Relaxed structures from a DFT study of these cases:
- interstitial O in PdSi (Pnma)
- off-center O on Si's site in PdSi (Pnma)
- off-center O on Pd's site in PdSi (Pnma)

They can include metastable forms and reference structures, such as a clean host or a free molecule. Learned potentials proposed many of the starting structures, and made any amorphous part.

A periodic cell (OPd96Si96), relaxed in r2SCAN:
193
Lattice="-11.1662 10.3421 0 11.1662 10.3421 0 0 10.3421 -12.2719" pbc="T T T"
Si 7.433 23.225 -11.862
Si -3.734 26.761 -11.862
Si 1.817 12.92 -11.832
Si -3.763 16.345 -11.827
Si 1.806 16.373 -11.832
Si -9.315 19.822 -11.818
Si -3.768 19.822 -11.825
Si 1.795 19.822 -11.821
Si -3.763 23.3 -11.827
Si 1.806 23.272 -11.832
Si 1.817 26.725 -11.832
Si 7.112 19.822 -11.409
Pd 0.01 11.188 -11.09
Pd -5.563 14.63 -11.105
Pd 0.012 14.621 -11.109
Pd 5.603 14.672 -11.105
Pd 5.588 18.026 -11.083
Pd -5.555 18.088 -11.099
Pd 0.011 18.084 -11.102
Pd -5.555 21.557 -11.099
Pd 0.011 21.561 -11.102
Pd 5.588 21.619 -11.083
Pd 0.012 25.024 -11.109
Pd 0.01 28.456 -11.09
Pd -2.773 14.612 -10.387
Pd 2.805 14.648 -10.379
Pd -8.354 18.096 -10.374
Pd -2.772 18.085 -10.39
Pd 2.807 18.102 -10.374
Pd -8.354 21.548 -10.374
Pd 2.807 21.543 -10.374
Pd -2.772 21.56 -10.39
Pd -2.773 25.033 -10.387
Pd 2.805 24.997 -10.379
Pd -2.799 11.318 -10.245
Pd 8.367 17.984 -10.245
Si 4.603 12.938 -9.657
Si -0.982 16.349 -9.668
Si -6.563 16.365 -9.657
Si -6.561 19.822 -9.654
Si -0.979 19.822 -9.665
Si -0.982 23.296 -9.668
Si -0.993 9.48 -9.615
Si -0.969 12.927 -9.619
Si 4.585 16.339 -9.61
Si 4.577 19.822 -9.639
Si 4.585 23.305 -9.61
Si -0.969 26.718 -9.619
Si 0.983 11.205 -8.753
Si 0.98 14.645 -8.768
Si 6.558 14.65 -8.768
Si -4.609 14.653 -8.768
Si -10.183 18.098 -8.753
Si -4.592 18.097 -8.766
Si 0.979 18.095 -8.769
Si -4.592 21.548 -8.766
Si 0.979 21.55 -8.769
Si 0.98 24.999 -8.768
Si 6.545 18.067 -8.7
Si 6.545 21.578 -8.7
Pd -2.806 16.357 -8.064
Pd -2.802 19.822 -8.06
Pd -2.806 23.288 -8.064
Pd -2.808 9.48 -7.999
Pd 2.775 9.48 -8.036
Pd 2.773 12.925 -8.033
Pd -2.809 12.982 -7.964
Pd 8.357 16.32 -7.964
Pd -8.393 16.377 -8.033
Pd 2.763 16.37 -8.025
Pd 2.768 19.822 -8.027
Pd 2.763 23.275 -8.025
Pd -0.019 9.48 -7.299
Pd -0.014 12.931 -7.298
Pd 5.554 12.921 -7.321
Pd -5.614 12.953 -7.277
Pd 5.552 16.35 -7.277
Pd -5.612 16.382 -7.321
Pd -0.013 16.373 -7.316
Pd -5.595 19.822 -7.32
Pd -0.015 19.822 -7.325
Pd 5.564 19.822 -7.306
Pd -0.013 23.272 -7.316
Pd -0.014 26.714 -7.298
Si -1.816 7.745 -6.567
Si -1.816 11.215 -6.567
Si 3.758 11.198 -6.583
Si 3.765 14.642 -6.568
Si 9.364 14.621 -6.557
Si -7.401 14.661 -6.568
Si -1.802 14.682 -6.557
Si -7.409 18.105 -6.583
Si -1.792 18.09 -6.63
Si 3.776 18.094 -6.575
Si -1.792 21.555 -6.63
Si 3.776 21.551 -6.575
Si -3.777 9.48 -5.676
Si 1.8 9.48 -5.692
Si 1.81 12.927 -5.692
Si -3.773 12.951 -5.658
Si 7.378 12.972 -5.745
Si -3.788 16.331 -5.745
Si -9.357 16.376 -5.692
Si 1.812 16.374 -5.69
Si 7.393 16.351 -5.658
Si -3.766 19.822 -5.709
Si 1.82 19.822 -5.701
Si 1.812 23.271 -5.69
Pd 0.021 4.3 -4.952
Pd 0.005 7.748 -4.957
Pd -5.558 11.213 -4.958
Pd 0.005 11.213 -4.957
Pd 5.576 11.191 -4.979
Pd 5.598 14.637 -4.951
Pd -5.568 14.666 -4.951
Pd 0.021 14.661 -4.952
Pd -5.59 18.112 -4.979
Pd 0.038 18.114 -4.985
Pd 5.608 18.09 -4.958
Pd 0.038 21.531 -4.985
Pd -2.782 18 -4.383
Pd -2.782 21.644 -4.383
Pd -2.775 7.756 -4.226
Pd 2.789 7.759 -4.24
Pd -2.775 11.205 -4.226
Pd 2.789 11.202 -4.24
Pd 2.81 14.648 -4.236
Pd 8.395 14.612 -4.217
Pd -8.356 14.654 -4.236
Pd -2.771 14.69 -4.217
Pd 2.828 18.101 -4.244
Pd 2.828 21.544 -4.244
Si -0.994 6.018 -3.508
Si -6.544 9.48 -3.508
Si -0.982 9.48 -3.505
Si 4.575 9.48 -3.507
Si -6.556 12.936 -3.506
Si -0.994 12.943 -3.508
Si 4.601 12.911 -3.509
Si 10.198 12.894 -3.515
Si -6.565 16.392 -3.509
Si -0.968 16.408 -3.515
Si 4.61 16.367 -3.506
Si -0.921 19.822 -3.514
Si 6.528 11.195 -2.67
Si -4.638 18.108 -2.67
Si 0.988 4.308 -2.625
Si -4.597 7.747 -2.614
Si 0.97 7.751 -2.619
Si -4.597 11.214 -2.614
Si 0.97 11.21 -2.619
Si 6.593 14.617 -2.607
Si -4.573 14.686 -2.607
Si 0.988 14.653 -2.625
Si 1.008 18.088 -2.643
Si 1.008 21.556 -2.643
Pd -2.973 19.822 -2.413
Pd -2.805 6.013 -1.889
Pd 2.769 6.035 -1.9
Pd -8.355 9.48 -1.891
Pd -2.806 9.48 -1.889
Pd 2.755 9.48 -1.889
Pd 8.369 12.759 -1.886
Pd -8.376 12.928 -1.899
Pd -2.805 12.947 -1.889
Pd 2.769 12.925 -1.9
Pd 2.791 16.375 -1.899
Pd -2.797 16.544 -1.886
Pd 0.007 2.596 -1.184
Pd -0.023 6.014 -1.174
Pd -5.591 9.48 -1.165
Pd -0.023 9.48 -1.166
Pd -0.023 12.946 -1.174
Pd 5.565 12.924 -1.174
Pd -5.586 12.951 -1.17
Pd -5.601 16.378 -1.174
Pd 0.007 16.364 -1.184
Pd 5.58 16.351 -1.17
Pd 0.079 19.822 -1.191
Pd 5.508 9.48 -1.15
Si -1.819 4.248 -0.468
Si -1.819 14.712 -0.468
Si 3.771 4.315 -0.443
Si -7.37 7.745 -0.441
Si -1.812 7.747 -0.447
Si 3.755 7.751 -0.439
Si 9.399 11.055 -0.42
Si -7.37 11.215 -0.441
Si -1.812 11.213 -0.447
Si 3.755 11.21 -0.439
Si 3.771 14.646 -0.443
Si -1.767 18.248 -0.42
O 8.514 9.48 -0.13

A periodic cell (OPd96Si95), relaxed in r2SCAN:
192
Lattice="-11.1662 10.3421 0 11.1662 10.3421 0 0 10.3421 -12.2719" pbc="T T T"
Si 1.806 12.929 -11.839
Si -3.776 16.366 -11.836
Si 1.807 16.378 -11.821
Si -9.356 19.822 -11.842
Si -3.776 19.831 -11.836
Si 1.807 19.819 -11.821
Si 7.395 19.801 -11.838
Si 7.4 23.245 -11.836
Si -3.766 23.294 -11.836
Si 1.806 23.268 -11.839
Si -3.771 26.738 -11.838
Si 1.81 26.718 -11.842
Pd 0.016 11.198 -11.101
Pd -5.566 14.628 -11.127
Pd 0.014 14.641 -11.104
Pd -5.568 18.099 -11.127
Pd 0.015 18.099 -11.102
Pd -5.566 21.569 -11.127
Pd 0.014 21.557 -11.104
Pd 0.016 24.999 -11.101
Pd -0.014 28.441 -11.116
Pd 5.597 14.576 -11.003
Pd 5.608 18.099 -11.044
Pd 5.597 21.621 -11.003
Pd -2.767 14.643 -10.393
Pd 2.8 14.647 -10.367
Pd -8.369 18.099 -10.403
Pd -2.775 18.099 -10.395
Pd 2.807 18.099 -10.355
Pd 8.393 18.099 -10.353
Pd -8.365 21.548 -10.389
Pd 8.391 21.529 -10.364
Pd -2.767 21.555 -10.393
Pd 2.8 21.55 -10.367
Pd -2.775 25.01 -10.364
Pd 2.802 24.991 -10.389
Si -6.581 16.367 -9.7
Si -0.969 16.372 -9.657
Si -6.581 19.831 -9.7
Si -0.969 19.825 -9.657
Si -0.993 9.474 -9.645
Si -0.988 12.92 -9.642
Si 4.59 12.886 -9.61
Si 4.611 16.356 -9.625
Si 4.611 19.841 -9.625
Si -0.988 23.277 -9.642
Si 4.59 23.312 -9.61
Si -0.993 26.723 -9.645
Si 0.972 11.205 -8.763
Si -4.587 14.62 -8.8
Si 0.982 14.644 -8.76
Si -10.204 18.099 -8.785
Si -4.601 18.099 -8.787
Si 0.99 18.099 -8.754
Si -4.587 21.577 -8.8
Si 0.982 21.553 -8.76
Si 0.972 24.993 -8.763
Si 6.57 14.63 -8.716
Si 6.573 18.099 -8.732
Si 6.57 21.567 -8.716
Pd 2.754 9.476 -8.064
Pd -8.412 16.379 -8.064
Pd -2.79 16.383 -8.054
Pd -2.79 19.814 -8.054
Pd -2.814 9.491 -8.01
Pd -2.808 12.936 -8.017
Pd 2.77 12.905 -8.011
Pd 2.788 16.362 -8.02
Pd 8.352 16.364 -8.01
Pd 2.788 19.836 -8.02
Pd -2.808 23.262 -8.017
Pd 2.77 23.293 -8.011
Pd -5.598 16.314 -7.429
Pd -5.598 19.884 -7.429
Pd -0.028 9.478 -7.309
Pd -0.018 12.931 -7.303
Pd 5.564 12.879 -7.277
Pd -5.602 12.977 -7.277
Pd -0.001 16.37 -7.313
Pd 5.572 16.369 -7.281
Pd -0.001 19.827 -7.313
Pd 5.572 19.828 -7.281
Pd -0.018 23.266 -7.303
Pd -0.028 26.72 -7.309
Si -1.821 7.757 -6.569
Si -1.819 11.217 -6.566
Si 3.768 11.159 -6.564
Si 3.789 14.627 -6.572
Si 9.347 14.639 -6.566
Si -7.398 14.696 -6.564
Si -1.815 14.667 -6.573
Si -7.458 18.099 -6.624
Si -1.766 18.099 -6.593
Si 3.785 18.099 -6.576
Si -1.815 21.53 -6.573
Si 3.789 21.57 -6.572
Si -3.774 9.497 -5.668
Si 1.797 9.479 -5.698
Si 1.802 12.914 -5.679
Si 7.362 12.86 -5.652
Si -3.805 12.996 -5.652
Si -9.369 16.376 -5.698
Si -3.765 16.424 -5.747
Si 1.832 16.362 -5.687
Si 7.392 16.358 -5.668
Si -3.765 19.773 -5.747
Si 1.832 19.835 -5.687
Si 1.802 23.283 -5.679
Pd -5.517 18.099 -5.352
Pd 0 4.305 -4.962
Pd 0 7.757 -4.955
Pd 0 11.209 -4.962
Pd 0.018 14.669 -4.961
Pd 0.09 18.099 -4.978
Pd 5.605 18.099 -4.951
Pd 0.018 21.528 -4.961
Pd 5.587 11.002 -4.931
Pd -5.564 11.245 -4.949
Pd 5.602 14.611 -4.949
Pd -5.579 14.853 -4.931
Pd 2.784 7.757 -4.259
Pd 2.791 11.204 -4.254
Pd -8.375 14.652 -4.254
Pd -2.685 18.099 -4.327
Pd -2.775 7.757 -4.23
Pd -2.786 11.239 -4.232
Pd 2.817 14.624 -4.241
Pd 8.38 14.616 -4.232
Pd -2.788 14.721 -4.243
Pd 2.835 18.099 -4.237
Pd -2.788 21.476 -4.243
Pd 2.817 21.574 -4.241
Si -0.997 6.021 -3.509
Si -6.554 9.5 -3.516
Si -0.997 9.492 -3.509
Si 4.628 12.829 -3.529
Si 10.175 12.903 -3.517
Si -6.538 13.026 -3.529
Si -0.992 12.952 -3.517
Si -0.994 16.41 -3.502
Si 4.613 16.355 -3.516
Si -0.994 19.787 -3.502
Si 4.748 9.194 -3.348
Si -6.418 16.662 -3.348
O 5.636 7.757 -3.005
Si 0.991 4.32 -2.626
Si -4.6 7.757 -2.617
Si 0.981 7.757 -2.627
Si 6.536 11.068 -2.617
Si -4.608 11.25 -2.618
Si 0.991 11.193 -2.626
Si 6.558 14.605 -2.618
Si 0.985 14.655 -2.631
Si -4.631 14.787 -2.617
Si 1.007 18.099 -2.63
Si 0.985 21.542 -2.631
Pd -2.812 6.018 -1.894
Pd 2.788 6.068 -1.89
Pd 2.788 9.445 -1.89
Pd -8.378 9.5 -1.903
Pd -2.812 9.495 -1.894
Pd 8.375 9.533 -1.86
Pd 2.783 12.89 -1.908
Pd 8.355 12.877 -1.899
Pd -8.383 12.965 -1.908
Pd -2.811 12.978 -1.899
Pd -2.791 16.322 -1.86
Pd 2.788 16.356 -1.903
Pd -0.014 2.583 -1.182
Pd -0.011 6.032 -1.175
Pd -5.595 9.499 -1.185
Pd -0.011 9.481 -1.175
Pd -0.014 12.93 -1.182
Pd 5.568 12.871 -1.183
Pd -5.598 12.984 -1.183
Pd 0.004 16.383 -1.178
Pd 5.571 16.357 -1.185
Pd 0.004 19.814 -1.178
Pd 5.484 5.911 -0.987
Pd 5.484 9.602 -0.987
Si -1.812 4.282 -0.461
Si -7.388 7.757 -0.466
Si -1.808 7.757 -0.456
Si -7.385 11.236 -0.467
Si -1.812 11.231 -0.461
Si 3.781 14.619 -0.467
Si -1.862 18.099 -0.494
Si 3.767 4.306 -0.411
Si 3.802 7.757 -0.389
Si 3.767 11.207 -0.411
Si 9.365 11.194 -0.429
Si -1.801 14.661 -0.429

A periodic cell (OPd95Si96), relaxed in r2SCAN:
192
Lattice="-11.1662 10.3421 0 11.1662 10.3421 0 0 10.3421 -12.2719" pbc="T T T"
Si 1.813 12.928 -11.836
Si -3.778 16.371 -11.833
Si 1.818 16.372 -11.842
Si -9.347 19.824 -11.829
Si -3.778 19.826 -11.833
Si 1.818 19.825 -11.842
Si 7.404 19.842 -11.806
Si -3.777 23.264 -11.83
Si 1.813 23.269 -11.836
Si 7.389 23.276 -11.83
Si -3.762 26.697 -11.806
Si 1.819 26.715 -11.829
Pd 0.023 11.205 -11.096
Pd -5.569 14.645 -11.106
Pd 5.602 14.641 -11.08
Pd 0.018 14.658 -11.105
Pd -5.565 18.099 -11.1
Pd 0.019 18.099 -11.105
Pd 5.606 18.099 -11.086
Pd 0.018 21.54 -11.105
Pd -5.569 21.552 -11.106
Pd 5.602 21.556 -11.08
Pd 0.023 24.993 -11.096
Pd 0.023 28.441 -11.092
Pd 2.809 14.642 -10.379
Pd -2.776 14.657 -10.376
Pd -8.354 18.099 -10.381
Pd -2.765 18.099 -10.385
Pd 2.812 18.099 -10.389
Pd 8.391 18.099 -10.379
Pd -8.358 21.545 -10.377
Pd -2.776 21.541 -10.376
Pd 2.809 21.555 -10.379
Pd 8.395 21.571 -10.361
Pd -2.771 24.968 -10.361
Pd 2.808 24.995 -10.377
Si -0.991 9.483 -9.648
Si -0.982 12.937 -9.642
Si 4.604 12.916 -9.636
Si -6.565 16.375 -9.645
Si -0.972 16.377 -9.648
Si 4.606 16.372 -9.644
Si -6.565 19.822 -9.645
Si -0.972 19.82 -9.648
Si 4.606 19.826 -9.644
Si -0.982 23.261 -9.642
Si 4.604 23.281 -9.636
Si -0.991 26.715 -9.648
Si 0.982 11.201 -8.759
Si 0.989 14.649 -8.766
Si -4.613 14.691 -8.755
Si -10.187 18.099 -8.759
Si -4.576 18.099 -8.778
Si 0.997 18.099 -8.766
Si 6.565 18.099 -8.756
Si -4.613 21.506 -8.755
Si 0.989 21.548 -8.766
Si 0.982 24.997 -8.759
Si 6.558 14.624 -8.744
Si 6.558 21.573 -8.744
Pd -2.824 9.493 -8.033
Pd 2.77 9.451 -8.029
Pd 2.778 12.907 -8.023
Pd -2.815 12.953 -8.02
Pd -8.397 16.404 -8.029
Pd -2.797 16.381 -8.032
Pd 2.786 16.366 -8.035
Pd 8.342 16.363 -8.033
Pd -2.797 19.816 -8.032
Pd 2.786 19.832 -8.035
Pd -2.815 23.244 -8.02
Pd 2.778 23.29 -8.023
Pd -0.042 9.481 -7.32
Pd -0.021 12.934 -7.312
Pd 5.558 12.88 -7.29
Pd -5.608 12.975 -7.29
Pd 0.001 16.374 -7.312
Pd 5.565 16.372 -7.304
Pd -5.595 16.472 -7.3
Pd -5.595 19.726 -7.3
Pd 0.001 19.823 -7.312
Pd 5.565 19.825 -7.304
Pd -0.021 23.263 -7.312
Pd -0.042 26.716 -7.32
Si -1.839 7.757 -6.585
Si 3.785 11.15 -6.583
Si -1.828 11.22 -6.582
Si 3.783 14.635 -6.581
Si 9.338 14.635 -6.582
Si -7.381 14.706 -6.583
Si -1.818 14.671 -6.563
Si -1.78 18.099 -6.582
Si 3.776 18.099 -6.581
Si -1.818 21.526 -6.563
Si 3.783 21.562 -6.581
Si -7.33 18.099 -6.491
Si -3.779 9.491 -5.689
Si 1.774 9.505 -5.719
Si 1.803 12.929 -5.701
Si 7.361 12.891 -5.684
Si -3.805 12.964 -5.684
Si -9.393 16.351 -5.719
Si -3.759 16.418 -5.682
Si 1.828 16.365 -5.692
Si 7.388 16.364 -5.689
Si -3.759 19.779 -5.682
Si 1.828 19.832 -5.692
Si 1.803 23.268 -5.701
Pd -0.006 4.31 -4.975
Pd -0.028 7.757 -4.97
Pd 5.59 11.021 -4.952
Pd -5.569 11.219 -4.962
Pd -0.006 11.203 -4.975
Pd 0.03 14.65 -4.971
Pd 5.597 14.637 -4.962
Pd -5.577 14.834 -4.952
Pd 0.053 18.099 -4.961
Pd 5.599 18.099 -4.961
Pd 0.03 21.547 -4.971
Pd 2.698 7.757 -4.299
Pd 2.779 11.232 -4.259
Pd -8.387 14.623 -4.259
Pd -2.685 18.099 -4.254
Pd -2.785 7.757 -4.238
Pd -2.791 11.232 -4.241
Pd -2.764 14.636 -4.237
Pd 2.819 14.628 -4.241
Pd 8.375 14.623 -4.241
Pd 2.817 18.099 -4.236
Pd -2.764 21.562 -4.237
Pd 2.819 21.569 -4.241
O -5.656 18.099 -3.663
Si 4.563 9.29 -3.585
Si -6.603 16.565 -3.585
Si -1.008 6.02 -3.514
Si -6.562 9.487 -3.513
Si -1.008 9.493 -3.514
Si -0.977 12.929 -3.51
Si 4.616 12.864 -3.537
Si 10.189 12.926 -3.51
Si -6.55 12.991 -3.537
Si -0.946 16.365 -3.506
Si 4.604 16.369 -3.513
Si -0.946 19.832 -3.506
Si 6.536 11.17 -2.654
Si -4.63 14.686 -2.654
Si 0.977 4.318 -2.631
Si -4.605 7.757 -2.622
Si 0.94 7.757 -2.629
Si -4.614 11.227 -2.627
Si 0.977 11.195 -2.631
Si 6.552 14.628 -2.627
Si 0.991 14.652 -2.627
Si 1.008 18.099 -2.616
Si 0.991 21.545 -2.627
Si -4.395 18.099 -2.454
Pd -2.821 6.017 -1.897
Pd 2.805 6.059 -1.922
Pd -8.379 9.495 -1.894
Pd -2.821 9.496 -1.897
Pd 2.805 9.454 -1.922
Pd 8.368 9.526 -1.901
Pd -2.81 12.944 -1.893
Pd 2.785 12.895 -1.9
Pd 8.356 12.912 -1.893
Pd -8.382 12.96 -1.9
Pd -2.798 16.329 -1.901
Pd 2.787 16.36 -1.894
Pd -0.012 2.587 -1.177
Pd -0.016 6.036 -1.178
Pd -5.601 9.488 -1.176
Pd -0.016 9.477 -1.178
Pd -0.012 12.926 -1.177
Pd 5.567 12.9 -1.18
Pd -5.599 12.955 -1.18
Pd -0.008 16.382 -1.167
Pd 5.565 16.367 -1.176
Pd -0.008 19.815 -1.167
Pd 5.593 9.495 -1.147
Pd -5.574 16.361 -1.147
Si -1.814 7.757 -0.455
Si -7.387 11.227 -0.451
Si 3.779 14.628 -0.451
Si -1.814 4.302 -0.444
Si 3.778 4.333 -0.445
Si -7.39 7.757 -0.448
Si 3.797 7.757 -0.449
Si -1.814 11.211 -0.444
Si 3.778 11.18 -0.445
Si 9.368 11.222 -0.422
Si -1.798 14.633 -0.422
Si -1.794 18.099 -0.442
